Relaxed structures: NbSi2 on BAs(110)

The contact is strained to fit the semiconductor's face, in one or more orientations, and the learned potential PET-MAD chose the terminations. DFT then relaxed each cell, with the semiconductor's middle held.

A periodic cell with two interfaces (As48B48Nb23Si38), relaxed in r2SCAN:
157
Lattice="6.769 4.7864 0 -6.769 4.7864 0 -1.752 0.4026 34.8292" pbc="T T T"
B -1.692 2.393 0
B 1.692 2.393 0
As -3.385 3.59 0
As 0 3.59 0
As 3.384 3.59 0
B -1.692 7.18 0
B 1.692 7.18 0
As 0 8.376 0
As -1.692 1.197 1.692
B -6.769 4.786 1.692
B -3.385 4.786 1.692
B 0 4.786 1.692
B 3.385 4.786 1.692
As -5.077 5.983 1.692
As -1.692 5.983 1.692
As 1.692 5.983 1.692
B -1.692 2.393 3.385
B 1.692 2.393 3.385
As -3.384 3.59 3.385
As 0 3.59 3.385
As 3.385 3.59 3.385
B -1.692 7.18 3.385
B 1.692 7.18 3.385
As 0 8.376 3.385
As -1.689 1.184 5.061
B -6.768 4.781 5.086
B -3.388 4.787 5.081
B 0.01 4.791 5.072
B 3.376 4.794 5.05
As -5.081 5.984 5.078
As -1.694 5.972 5.07
As 1.694 5.991 5.068
B -1.707 2.373 6.724
As 3.418 3.607 6.745
B -1.688 7.171 6.728
B 1.706 7.191 6.736
B 1.711 2.383 6.791
As -3.351 3.591 6.783
As -0.029 3.573 6.784
As -0.019 8.362 6.793
B -0.017 4.819 8.424
As -5.008 5.796 8.423
As -1.743 1.31 8.514
B -6.858 4.735 8.481
B 3.44 4.744 8.477
As -1.745 6.11 8.527
As 1.786 6.127 8.497
B -3.274 4.677 8.569
Nb 1.648 3.504 9.336
Nb 0.146 1.081 10.446
Nb -1.929 3.502 10.36
Nb -1.965 8.313 10.356
Nb 0.157 5.87 10.498
Si -4.228 4.621 11.073
Si 2.588 4.771 11.3
Si 0.24 3.534 11.733
Si -2.094 5.844 11.738
Si 0.275 8.319 11.696
Si 4.715 5.889 11.761
Nb -4.281 7.08 12.38
Nb 2.472 7.086 12.472
Si -2.019 3.568 13.039
Si -1.991 8.336 13.04
Si 0.233 1.026 13.091
Si 0.226 5.808 13.12
Si -4.285 4.701 13.704
Si 2.476 4.672 13.766
Nb -2.026 1.099 14.489
Nb 0.222 3.47 14.483
Nb -2.031 5.879 14.494
Nb 0.232 8.273 14.489
Si -4.284 7.08 15.215
Si 2.482 7.082 15.227
Si 0.229 1.139 15.896
Si -2.034 3.436 15.896
Si 0.23 5.932 15.898
Si -2.037 8.22 15.884
Nb -4.288 4.686 16.551
Nb 2.481 4.684 16.566
Si -2.032 1.148 17.203
Si 0.227 3.435 17.204
Si -2.025 5.936 17.203
Si 0.225 8.221 17.205
Si -4.285 7.071 17.866
Si 2.488 7.075 17.869
Nb 0.231 1.088 18.617
Nb -2.029 3.486 18.619
Nb 0.235 5.876 18.621
Nb -2.031 8.274 18.619
Si -4.284 4.687 19.317
Si 2.484 4.683 19.32
Si -2.021 1.052 20.005
Si 0.217 3.544 20.031
Si -2.019 5.838 20.006
Si 0.216 8.332 20.031
Nb -4.282 7.063 20.736
Nb 2.487 7.064 20.736
Si -2.041 3.586 21.344
Si -6.569 5.799 21.345
Si 0.2 5.8 21.346
Si -2.043 8.373 21.345
Si -4.266 4.68 21.87
Si 2.501 4.679 21.873
Nb -1.975 1.171 22.702
Nb 0.172 3.46 22.738
Nb -1.971 5.955 22.701
Nb 0.17 8.247 22.736
Si -4.343 6.918 23.425
Si 2.425 6.923 23.425
As -5.257 4.832 24.326
As 1.509 4.838 24.325
B -0.966 2.359 24.513
B -0.968 7.143 24.512
B -2.734 2.393 24.646
B -2.735 7.18 24.646
As -1.792 4.236 24.662
As -1.793 9.021 24.662
As -0.145 1.631 26.348
B -5.107 5.296 26.331
B 1.662 5.297 26.33
As -0.145 6.418 26.348
As -3.349 6.381 26.441
As 3.42 6.382 26.441
B -1.714 5.117 26.518
B 5.055 5.117 26.517
As -5.131 4.003 28
As 1.638 4.003 28
B -3.431 2.81 28.088
B -0.049 2.802 28.059
As -1.735 3.959 28.137
B -3.431 7.596 28.087
B -0.049 7.589 28.059
As -1.735 8.745 28.137
As -0.041 1.596 29.747
B -5.131 5.179 29.735
B 1.637 5.179 29.734
As -0.041 6.383 29.747
B -1.743 5.199 29.774
B 5.026 5.199 29.774
As -3.45 6.382 29.761
As 3.319 6.382 29.761
B -3.444 2.796 31.445
B -0.06 2.796 31.445
As -5.137 3.992 31.445
As -1.752 3.992 31.445
As 1.632 3.992 31.445
B -3.444 7.582 31.445
B -0.06 7.582 31.445
As -1.752 8.779 31.445
As -0.06 1.599 33.137
B -5.137 5.189 33.137
B -1.752 5.189 33.137
B 1.632 5.189 33.137
B 5.017 5.189 33.137
As -3.444 6.386 33.137
As -0.06 6.386 33.137
As 3.325 6.386 33.137
